Relaxed point defects in Dy2B4O9 (P-1)

Each is one defect in a periodic cell, named by the atoms that it adds and removes. Nearby atoms may have rearranged, and its site needn't be the most stable one. Unless it was free, the lattice is the bulk crystal's, which may come from another functional.

One interstitial O atom (B32Dy16O73, charge -2), loosely relaxed in r2SCAN:
121
Lattice="7.5141 -6.2457 -0.0088 7.0624 1.8601 -7.1744 9.9526 4.3751 7.1392" pbc="T T T"
B 13.065 -2.575 -6.672
O 11.728 -0.217 -5.689
O 13.455 -1.993 -5.391
Dy 6.935 1.898 -5.094
O 9.319 1.527 -4.856
B 12.563 -1.05 -4.686
Dy 9.512 -0.826 -4.493
O 13.472 -0.163 -3.972
O 7.349 -0.1 -3.967
O 11.557 -1.608 -3.773
O 17.692 -1.593 -3.79
O 9.093 -2.87 -3.446
O 15.199 -2.862 -3.436
O 13.268 -4.297 -3.182
O 11.951 1.952 -3.235
Dy 9.763 2.654 -2.666
B 8.087 -3.436 -2.557
B 12.904 2.842 -2.554
Dy 11.123 -3.55 -2.543
B 14.215 -3.385 -2.493
O 16.05 0.321 -2.441
O 3.797 0.312 -2.301
O 10.001 0.394 -2.27
Dy 18.462 -0.123 -2.051
Dy 12.303 -0.047 -2.078
Dy 6.202 -0.029 -2.033
O 7.169 -2.548 -1.882
O 12.045 3.829 -1.863
O 13.333 -2.429 -1.809
O 8.943 -4.281 -1.562
B 15.679 -0.535 -1.45
O 7.556 2.029 -1.501
O 13.738 2.031 -1.539
B 21.87 -0.56 -1.368
B 3.416 -0.577 -1.344
O 4.299 -1.602 -1.06
O 16.665 -1.452 -1.086
O 8.235 -0.664 -1.056
B 9.614 -0.335 -1.081
O 10.519 -1.515 -1.016
O 15.304 4.715 -1.043
O 14.427 -0.58 -0.919
O 20.601 -0.594 -0.865
O 2.17 -0.555 -0.775
B 7.577 -1.888 -0.628
B 12.386 4.377 -0.564
B 13.721 -1.833 -0.532
O 10.002 2.785 -0.44
O 5.251 -3.561 -0.309
O 11.399 -3.506 -0.302
O 16.182 2.735 -0.298
O 7.189 -4.952 -0.176
B 8.456 -4.167 -0.187
O 11.948 1.354 -0.25
B 13.232 2.096 -0.176
O 5.836 1.335 -0.115
O 18.127 1.331 -0.115
B 7.138 2.114 -0.082
B 19.402 2.142 -0.08
B 17.381 -2.116 0.044
O 6.315 -1.397 -0.03
B 5.089 -2.181 0.078
B 11.256 -2.106 0.105
O 18.676 -1.368 0.068
B 16.014 4.1 0.125
O 8.309 -2.802 0.195
O 12.533 -1.333 0.152
O 17.271 4.895 0.164
O 14.478 -2.727 0.271
O 9.877 0.481 0.267
B 10.689 1.801 0.311
O 13.093 3.476 0.272
O 19.196 3.509 0.372
B 12.139 -4.401 0.519
B 16.891 1.826 0.524
O 16.158 0.577 0.839
O 22.314 0.544 0.85
O 3.903 0.585 0.854
O 9.18 -4.752 1.002
O 13.916 1.481 1.009
O 20.112 1.514 1.071
O 7.864 1.592 1.095
B 2.629 0.542 1.336
O 16.922 -2.051 1.419
B 8.818 0.428 1.419
B 14.88 0.534 1.36
B 21.052 0.532 1.365
O 10.769 -2.048 1.494
O 15.522 4.171 1.5
O 8.041 -0.727 1.629
O 10.999 2.316 1.647
O 12.515 -3.824 1.792
O 17.252 2.388 1.821
Dy 6.029 -0.023 1.963
Dy 18.308 -0.015 1.981
Dy 11.827 0.064 2.137
O 20.667 -0.373 2.302
O 14.551 -0.328 2.352
B 10.227 3.335 2.405
B 11.632 -2.889 2.489
Dy 8.561 -2.679 2.471
Dy 14.716 -2.72 2.521
B 16.378 3.345 2.494
Dy 13.37 3.504 2.532
O 9.626 0.523 2.553
O 11.244 4.193 3.06
O 12.541 -1.979 3.185
O 15.381 2.807 3.412
O 9.254 2.965 3.427
O 6.841 1.497 3.691
O 12.885 1.538 3.736
O 17.148 0.003 3.871
O 11.132 -0.008 4.262
Dy 14.964 0.775 4.543
Dy 8.917 0.869 4.547
B 12.006 0.994 4.779
O 15.181 -1.531 4.857
Dy 17.572 -1.936 5.041
O 11.092 1.994 5.397
O 12.891 0.272 5.766
B 11.422 2.553 6.701

One interstitial O atom (B32Dy16O73, charge -1, atomic moments summing to 0.9 μB), loosely relaxed in r2SCAN:
121
Lattice="7.5141 -6.2457 -0.0088 7.0624 1.8601 -7.1744 9.9526 4.3751 7.1392" pbc="T T T"
B 13.066 -2.569 -6.665
O 11.731 -0.199 -5.674
O 13.464 -1.98 -5.389
Dy 6.927 1.887 -5.098
O 9.322 1.527 -4.85
B 12.575 -1.038 -4.681
Dy 15.64 -0.872 -4.695
Dy 9.518 -0.836 -4.505
O 7.364 -0.098 -3.961
O 13.494 -0.138 -3.98
O 11.573 -1.596 -3.769
O 17.697 -1.591 -3.79
O 9.09 -2.868 -3.438
O 15.201 -2.849 -3.447
O 13.268 -4.289 -3.189
O 11.942 1.958 -3.22
Dy 9.755 2.653 -2.654
Dy 11.122 -3.548 -2.552
B 8.087 -3.44 -2.552
B 14.211 -3.376 -2.508
B 12.893 2.854 -2.54
O 16.064 0.336 -2.427
O 3.795 0.304 -2.318
O 9.997 0.384 -2.29
Dy 12.309 -0.052 -2.085
Dy 18.464 -0.082 -2.054
Dy 6.204 -0.032 -2.037
O 7.163 -2.558 -1.864
O 12.044 3.845 -1.857
O 13.336 -2.416 -1.82
O 8.944 -4.285 -1.56
O 7.552 2.039 -1.517
O 13.728 2.054 -1.519
B 21.868 -0.562 -1.361
B 15.688 -0.532 -1.445
B 3.425 -0.578 -1.348
O 16.663 -1.46 -1.085
O 8.235 -0.67 -1.06
B 9.614 -0.348 -1.112
O 4.341 -1.571 -1.047
O 10.527 -1.508 -1.021
O 15.298 4.704 -1.037
O 14.433 -0.569 -0.917
O 2.175 -0.569 -0.79
O 20.604 -0.592 -0.846
B 7.586 -1.896 -0.624
B 13.726 -1.825 -0.542
B 12.373 4.388 -0.549
O 10.032 2.787 -0.432
O 5.242 -3.548 -0.293
O 11.388 -3.496 -0.296
O 16.165 2.731 -0.274
O 7.188 -4.943 -0.176
B 8.461 -4.168 -0.186
O 11.951 1.329 -0.222
B 13.219 2.104 -0.156
O 5.82 1.344 -0.137
O 18.111 1.334 -0.127
B 7.11 2.131 -0.12
B 19.393 2.133 -0.095
O 6.352 -1.396 0.025
B 5.101 -2.167 0.102
B 11.254 -2.098 0.11
B 17.384 -2.118 0.052
O 12.54 -1.331 0.15
O 18.664 -1.349 0.073
B 16.016 4.104 0.138
O 8.33 -2.799 0.2
O 9.851 0.495 0.224
O 17.277 4.891 0.162
O 14.472 -2.722 0.262
B 10.684 1.778 0.317
O 13.05 3.472 0.305
O 19.212 3.503 0.352
B 12.133 -4.395 0.512
B 16.895 1.827 0.538
O 3.905 0.588 0.861
O 16.164 0.576 0.87
O 22.317 0.553 0.856
O 9.18 -4.756 1.006
O 13.92 1.488 1.018
O 7.838 1.59 1.043
O 20.102 1.504 1.056
B 2.631 0.539 1.343
B 8.783 0.499 1.27
O 16.916 -2.082 1.428
B 14.883 0.535 1.357
B 21.051 0.534 1.36
O 10.786 -2.03 1.505
O 15.531 4.181 1.512
O 8.114 -0.71 1.63
O 10.916 2.199 1.697
O 12.519 -3.826 1.79
O 17.271 2.396 1.823
Dy 5.998 -0.014 1.992
Dy 18.317 -0.021 1.988
Dy 12.029 0.034 2.109
O 20.667 -0.365 2.307
O 14.5 -0.343 2.324
B 10.21 3.297 2.418
B 11.637 -2.887 2.491
Dy 14.721 -2.731 2.52
O 9.467 0.491 2.509
B 16.397 3.345 2.503
Dy 13.41 3.542 2.569
O 11.235 4.153 3.047
O 12.562 -1.986 3.191
O 15.405 2.8 3.418
O 9.241 2.919 3.44
O 6.837 1.487 3.692
O 12.911 1.552 3.738
O 17.146 -0.004 3.875
O 11.109 0.031 4.161
Dy 14.975 0.784 4.57
Dy 8.875 0.873 4.625
B 11.99 1.001 4.743
O 15.181 -1.539 4.857
Dy 17.577 -1.942 5.047
O 11.078 1.979 5.391
O 12.857 0.24 5.734
B 11.426 2.542 6.69

O in place of one B atom (B31Dy16O73, charge -5), loosely relaxed in r2SCAN:
120
Lattice="7.5141 -6.2457 -0.0088 7.0624 1.8601 -7.1744 9.9526 4.3751 7.1392" pbc="T T T"
B 13.06 -2.58 -6.614
O 9.101 1.19 -5.844
O 11.687 -0.201 -5.702
O 13.346 -2.008 -5.334
Dy 7.114 1.805 -4.995
B 12.524 -0.978 -4.693
Dy 15.718 -0.814 -4.608
Dy 9.427 -0.621 -4.596
O 13.499 -0.075 -4.059
O 7.094 -0.267 -3.953
O 17.754 -1.538 -3.718
O 11.507 -1.44 -3.716
O 8.85 1.205 -3.602
O 9.114 -2.842 -3.419
O 15.183 -2.552 -3.447
O 13.309 -4.129 -3.205
O 11.938 1.99 -3.222
Dy 11.208 -3.485 -2.549
B 8.125 -3.344 -2.477
B 14.282 -3.188 -2.473
B 12.82 2.883 -2.5
O 3.929 0.289 -2.385
Dy 9.643 2.693 -2.433
O 16.153 0.352 -2.305
Dy 18.472 -0.083 -2.089
Dy 12.422 0.026 -2.07
O 7.274 -2.372 -1.813
O 13.329 -2.289 -1.785
Dy 6.586 0.431 -1.837
O 11.942 3.808 -1.761
O 10.263 0.449 -1.744
O 7.591 2.3 -1.596
O 8.948 -4.196 -1.471
B 3.497 -0.628 -1.477
O 13.675 2.036 -1.488
B 21.841 -0.578 -1.381
B 15.717 -0.502 -1.334
O 4.367 -1.614 -1.054
B 9.685 -0.556 -1.118
O 15.207 4.628 -1.093
O 10.396 -1.744 -0.983
O 16.676 -1.44 -0.947
O 20.564 -0.602 -0.902
O 14.43 -0.455 -0.928
O 8.362 -0.558 -0.737
B 7.584 -1.825 -0.515
B 13.74 -1.742 -0.455
B 12.352 4.393 -0.504
O 5.3 -3.535 -0.299
O 11.513 -3.531 -0.291
O 16.108 2.658 -0.345
O 18.061 1.274 -0.199
B 19.346 2.055 -0.193
O 9.988 2.784 -0.164
O 7.237 -4.926 -0.07
B 8.472 -4.099 -0.086
O 11.954 1.408 -0.061
B 13.221 2.128 -0.104
O 5.783 1.17 -0.03
O 17.216 4.83 -0.012
B 11.272 -2.169 0.117
B 5.124 -2.137 0.11
O 6.384 -1.355 0.129
O 12.425 -1.221 0.062
B 15.962 4.054 0.062
B 17.384 -2.088 0.205
O 18.695 -1.338 0.184
O 19.194 3.415 0.201
O 8.275 -2.737 0.328
O 13.117 3.514 0.311
B 12.223 -4.447 0.545
O 14.463 -2.365 0.47
B 16.879 1.789 0.477
B 10.758 1.887 0.618
O 22.304 0.52 0.781
O 16.168 0.559 0.897
O 20.073 1.432 0.946
O 9.278 -4.612 1.036
O 3.907 0.617 1.003
O 10.095 0.619 1.029
O 13.943 1.484 1.034
B 2.586 0.494 1.107
B 21.048 0.512 1.3
B 14.921 0.586 1.45
O 15.484 4.123 1.425
O 10.834 -2.091 1.511
O 7.924 1.567 1.464
O 16.974 -1.958 1.597
B 8.832 0.616 1.606
O 17.288 2.39 1.723
O 12.58 -3.826 1.846
O 11.179 2.501 1.878
Dy 12.191 -0.007 2.023
Dy 6.106 0.138 2.003
Dy 18.312 0.075 2.073
O 20.681 -0.334 2.3
Dy 14.759 -2.754 2.44
O 14.547 -0.26 2.441
B 16.273 3.22 2.443
B 11.689 -2.9 2.515
O 8.494 -0.409 2.472
B 10.301 3.435 2.578
Dy 13.367 3.549 2.584
O 12.615 -1.96 3.19
O 15.278 2.497 3.166
O 11.239 4.348 3.256
O 9.328 2.892 3.504
O 6.78 1.589 3.831
O 12.874 1.551 3.75
O 10.988 0.036 3.897
O 17.125 0.116 3.989
Dy 8.817 0.823 4.573
Dy 14.946 0.83 4.583
B 11.889 0.944 4.613
O 15.207 -1.503 4.919
Dy 17.537 -1.861 5.133
O 10.972 1.81 5.321
O 12.749 0.091 5.598
O 12.121 3.676 6.016
B 11.393 2.457 6.553

O in place of one B atom (B31Dy16O73, charge -2, atomic moments summing to 0.9 μB), loosely relaxed in r2SCAN:
120
Lattice="7.5141 -6.2457 -0.0088 7.0624 1.8601 -7.1744 9.9526 4.3751 7.1392" pbc="T T T"
B 13.039 -2.541 -6.67
O 11.711 -0.184 -5.686
O 13.435 -1.961 -5.395
Dy 7.084 2.011 -5.201
Dy 9.52 -0.967 -4.653
B 12.568 -1.015 -4.697
O 9.254 1.285 -4.722
O 10.338 2.075 -4.724
O 7.398 -0.119 -3.997
O 13.486 -0.105 -4.008
O 11.572 -1.579 -3.777
O 17.708 -1.493 -3.728
O 9.096 -2.864 -3.433
O 15.276 -2.768 -3.441
O 13.379 -4.236 -3.237
O 12.013 1.951 -3.093
Dy 11.161 -3.599 -2.618
Dy 9.771 2.755 -2.555
B 8.098 -3.382 -2.483
B 14.287 -3.324 -2.534
B 12.913 2.901 -2.479
O 3.892 0.405 -2.285
O 10.019 0.387 -2.291
O 16.149 0.371 -2.28
Dy 18.52 -0.055 -2.132
Dy 6.183 0.007 -2.094
Dy 12.341 -0.044 -2.079
O 7.21 -2.396 -1.847
O 13.405 -2.377 -1.835
O 12.013 3.859 -1.796
O 8.931 -4.191 -1.497
O 7.659 2.143 -1.521
O 13.771 2.106 -1.479
B 21.867 -0.558 -1.399
B 9.586 -0.512 -1.373
B 15.748 -0.526 -1.351
O 4.377 -1.559 -1.066
O 10.518 -1.499 -1.057
O 15.31 4.738 -1.055
O 16.69 -1.511 -1.033
O 2.152 -0.6 -0.956
B 3.558 -0.294 -1.02
O 14.471 -0.555 -0.862
O 20.608 -0.571 -0.86
O 8.296 -0.535 -0.925
B 7.58 -1.791 -0.571
B 13.755 -1.818 -0.542
B 12.383 4.421 -0.505
O 11.423 -3.483 -0.413
O 5.233 -3.504 -0.301
O 16.159 2.734 -0.327
O 10.062 2.761 -0.284
O 7.145 -4.883 -0.196
O 18.094 1.33 -0.207
O 5.919 1.418 -0.232
B 19.366 2.102 -0.202
B 8.459 -4.091 -0.054
O 11.997 1.353 -0.138
B 7.147 2.179 -0.149
B 13.269 2.15 -0.115
B 5.098 -2.105 0.078
B 11.26 -2.143 0.069
B 17.424 -2.115 0.127
O 6.377 -1.305 0.101
O 12.53 -1.33 0.089
O 18.688 -1.327 0.138
B 16.037 4.116 0.107
O 17.311 4.874 0.097
O 8.314 -2.66 0.235
O 3.97 0.421 0.199
O 19.253 3.475 0.221
B 12.074 -4.527 0.31
O 14.473 -2.7 0.313
O 13.103 3.52 0.331
B 10.785 1.844 0.526
B 16.906 1.833 0.474
O 16.199 0.574 0.838
O 22.301 0.575 0.838
O 10.057 0.587 0.853
O 13.988 1.524 1.035
O 20.07 1.483 0.989
O 7.865 1.577 1.027
O 9.031 -4.604 1.122
B 21.038 0.531 1.323
B 14.931 0.553 1.343
O 10.799 -2.103 1.446
B 8.774 0.577 1.359
O 16.953 -2.039 1.509
O 15.562 4.187 1.477
O 12.294 -4.1 1.72
O 11.16 2.407 1.814
O 17.296 2.398 1.761
Dy 5.859 0.022 1.999
Dy 12.191 -0.012 2.001
Dy 18.276 0.016 2.042
O 8.377 -0.306 2.307
O 14.546 -0.345 2.29
O 20.654 -0.344 2.293
B 11.61 -2.99 2.415
Dy 8.616 -2.759 2.453
B 10.297 3.356 2.511
B 16.413 3.373 2.457
Dy 14.817 -2.692 2.574
Dy 13.387 3.564 2.644
O 12.626 -2.093 3.039
O 11.219 4.282 3.183
O 9.307 2.813 3.423
O 15.416 2.809 3.375
O 12.93 1.526 3.695
O 6.799 1.599 3.74
O 11.028 0.048 3.904
O 17.111 0.085 3.952
Dy 8.847 0.817 4.57
Dy 14.968 0.872 4.595
B 11.935 0.986 4.61
O 15.151 -1.551 4.788
Dy 17.613 -1.878 5.135
O 11.037 1.893 5.312
O 12.785 0.137 5.6
B 11.472 2.545 6.569

One Dy vacancy (B64Dy31O144, charge -3), loosely relaxed in r2SCAN:
239
Lattice="3.6938 -10.6235 -7.159 -11.3344 1.868 -7.1414 1.8603 3.7254 -14.3268" pbc="T T T"
O -3.338 -5.284 -26.201
O -5.13 -3.283 -24.723
O -0.9 -4.917 -24.646
Dy -3.193 -4.232 -24.115
B -6.16 -3.971 -24.028
O -7.058 -3.037 -23.245
O -5.255 -4.872 -22.969
O 0.878 -4.844 -22.983
O -6.638 1.373 -23.01
B -4.63 -1.209 -22.841
O -3.655 -2.133 -22.485
O -5.897 -1.239 -22.335
B -6.618 -2.49 -21.983
B -0.46 -2.483 -21.999
B -8.015 3.727 -22.006
O -2.81 -4.146 -21.782
O -0.872 -5.546 -21.623
B -5.729 -4.773 -21.616
B 0.41 -4.766 -21.605
B -7.111 1.459 -21.626
B -2.944 -2.774 -21.351
O -7.801 -1.994 -21.275
O -1.661 -1.996 -21.323
O -5.858 -3.392 -21.18
O 0.275 -3.386 -21.182
O -7.237 2.831 -21.201
B -2.078 -5.047 -20.964
B 4.102 -5.111 -20.932
O 3.316 -6.306 -20.707
O -2.788 -6.31 -20.619
O -4.164 -0.064 -20.601
O -6.402 0.828 -20.47
O -5.009 -5.381 -20.429
O 1.104 -5.374 -20.432
B -4.052 -6.338 -20.11
B 2.104 -6.332 -20.146
B -5.438 -0.099 -20.117
O -3.415 -2.692 -19.964
O -1.695 -4.477 -19.676
O 4.434 -4.438 -19.697
O -3.08 1.772 -19.674
Dy -6.811 -6.863 -19.411
Dy -0.651 -6.865 -19.431
Dy -8.191 -0.575 -19.418
Dy -2.053 -0.619 -19.434
O 1.694 -7.224 -19.187
O 0.303 -0.988 -19.164
O -4.431 -7.226 -19.145
O -5.81 -0.975 -19.138
B -2.571 -3.533 -18.979
B 3.566 -3.534 -19.011
B -3.97 2.723 -18.982
Dy -5.622 -3.339 -18.917
Dy 0.538 -3.346 -18.912
Dy -7.085 3.021 -18.918
O -7.769 -2.605 -18.268
O -1.637 -2.622 -18.288
O -9.115 3.484 -18.211
O -3.572 -4.074 -18.06
O 2.558 -4.069 -18.081
O -4.97 2.185 -18.069
O -6.04 -5.321 -17.736
O 0.089 -5.33 -17.744
O -7.435 0.91 -17.719
O -1.306 0.909 -17.743
O -1.833 -6.793 -17.522
O 4.26 -6.765 -17.453
O -3.234 -0.556 -17.53
O 2.905 -0.564 -17.547
Dy -4.006 -6.084 -16.888
Dy 2.211 -6.071 -16.91
Dy -5.401 0.198 -16.903
Dy 0.762 0.195 -16.884
B -7.035 -5.881 -16.809
B -0.9 -5.879 -16.828
B -8.431 0.365 -16.805
B -2.305 0.357 -16.834
O -5.176 -2.178 -16.65
O 0.959 -2.188 -16.658
O -6.564 4.062 -16.613
Dy 3.338 -2.567 -16.396
Dy -2.805 -2.549 -16.374
Dy -4.202 3.718 -16.384
O -7.915 -4.921 -16.125
O -1.784 -4.93 -16.133
O -9.316 1.282 -16.09
O -3.195 1.292 -16.137
O -6.163 -6.702 -15.843
O -0.059 -6.719 -15.837
O -7.579 -0.487 -15.818
O -1.459 -0.488 -15.848
B -5.559 -3.059 -15.682
B 0.584 -3.065 -15.686
B -6.956 3.168 -15.669
B -0.818 3.186 -15.659
O -4.592 -4.005 -15.35
O 1.548 -4.006 -15.341
O -5.999 2.206 -15.348
O 0.124 2.221 -15.341
O -6.828 -3.091 -15.192
O -0.69 -3.103 -15.201
O -8.224 3.134 -15.173
O -2.112 3.134 -15.212
B -1.398 -4.358 -14.852
B -2.804 1.878 -14.859
B -7.529 -4.361 -14.837
B -8.934 1.883 -14.827
O -3.734 -5.998 -14.63
O 2.373 -6.011 -14.603
O -5.149 0.219 -14.617
O 1.007 0.215 -14.648
O -1.807 -7.413 -14.48
B -0.536 -6.638 -14.463
O -3.206 -1.174 -14.48
O 2.944 -1.188 -14.51
B -1.926 -0.398 -14.468
O 4.322 -7.412 -14.445
B -6.655 -6.649 -14.43
B -8.047 -0.391 -14.44
B -3.872 -4.633 -14.184
B 2.253 -4.632 -14.174
O -8.731 -3.852 -14.171
O -2.594 -3.848 -14.186
B -5.277 1.597 -14.185
B 0.899 1.625 -14.153
O -4.003 2.372 -14.183
O 2.147 2.353 -14.231
O -10.116 2.369 -14.125
O -0.664 -5.259 -14.03
O -6.773 -5.24 -14.038
O -8.168 0.985 -14.011
O -2.06 0.976 -14.046
B -3.028 -6.933 -13.817
B 3.124 -6.907 -13.79
B -4.404 -0.679 -13.801
B 1.742 -0.68 -13.836
O -3.734 -8.184 -13.526
O -5.105 -1.942 -13.457
O 1.024 -1.944 -13.485
O 2.41 -8.162 -13.43
O 0.177 -7.25 -13.29
O -5.889 -7.191 -13.293
O -7.329 -1.018 -13.283
O -1.209 -1.025 -13.312
B 1.134 -8.205 -12.953
B -0.239 -1.967 -12.975
B -5.003 -8.175 -12.918
B -6.37 -1.974 -12.944
O -4.332 -4.551 -12.812
O 1.769 -4.553 -12.798
O 0.387 1.567 -12.814
O -5.739 1.68 -12.806
O 2.147 -0.145 -12.551
O -2.643 -6.37 -12.518
O 3.513 -6.326 -12.509
O -4.016 -0.112 -12.522
Dy -1.653 -8.718 -12.263
Dy -9.111 -2.499 -12.264
Dy -2.986 -2.484 -12.263
O 0.744 -9.097 -12.003
O -6.747 -2.847 -11.976
O -0.619 -2.848 -12.007
B -3.511 -5.403 -11.823
B 2.631 -5.384 -11.814
Dy -6.612 -5.332 -11.768
Dy -0.41 -5.209 -11.755
B -4.878 0.842 -11.82
B 1.273 0.838 -11.831
Dy -1.705 1.074 -11.777
Dy -7.931 1.037 -11.74
O -8.707 -4.464 -11.119
O -2.561 -4.494 -11.133
O -10.086 1.767 -11.09
O -3.95 1.758 -11.141
O -4.496 -5.931 -10.894
O 1.636 -5.937 -10.898
O 0.25 0.248 -10.907
O -5.879 0.296 -10.898
O -0.832 -7.19 -10.575
O -8.356 -0.958 -10.58
O -2.224 -0.957 -10.583
O 3.356 -8.649 -10.36
O -4.151 -2.414 -10.35
O 1.972 -2.42 -10.356
Dy 1.212 -7.939 -9.685
Dy -6.319 -1.713 -9.726
Dy -0.172 -1.66 -9.719
B -9.358 -1.511 -9.666
B -3.217 -1.499 -9.664
B -1.835 -7.728 -9.649
O -6.099 -4.027 -9.451
O 0.016 -4.047 -9.497
O -7.479 2.196 -9.483
O -1.366 2.171 -9.521
Dy 1.037 1.929 -9.301
Dy -3.758 -4.428 -9.217
Dy 2.391 -4.414 -9.211
Dy -5.111 1.832 -9.22
O -2.689 -6.762 -8.957
O -10.236 -0.584 -8.978
O -4.095 -0.55 -8.964
O -2.373 -2.335 -8.668
B -0.355 -4.925 -8.523
B -7.871 1.312 -8.513
B -1.731 1.303 -8.54
O 0.606 -5.875 -8.197
O -6.905 0.354 -8.195
O -0.777 0.363 -8.18
O -9.145 1.255 -8.056
O -1.613 -4.94 -7.996
O -2.998 1.281 -8.026
B -3.708 0.025 -7.682
O -6.06 -1.634 -7.45
O 3.404 -9.217 -7.382
O 1.455 -7.874 -7.447
O 0.052 -1.632 -7.433
O -4.119 -3.031 -7.295
O 2.003 -3.025 -7.306
B -2.844 -2.254 -7.292
B 1.326 -6.517 -7.028
B -6.188 -0.251 -7.029
B -0.063 -0.247 -7.014
O -4.908 0.525 -7.019
O -2.973 -0.877 -6.858
B -5.322 -2.53 -6.628
B 0.808 -2.524 -6.623
O 0.106 -3.781 -6.272
O -2.127 -2.868 -6.124
B -1.168 -3.823 -5.791
O 0.843 -6.393 -5.656
O -6.65 -0.16 -5.654
O -0.54 -0.162 -5.631
O 1.2 -1.943 -5.347
B 0.315 -1.004 -4.634
Dy -2.723 -0.814 -4.564
O -4.89 -0.093 -3.963
O -0.689 -1.564 -3.738
O -2.303 0.338 -2.316
Dy 0.078 -0.028 -1.971
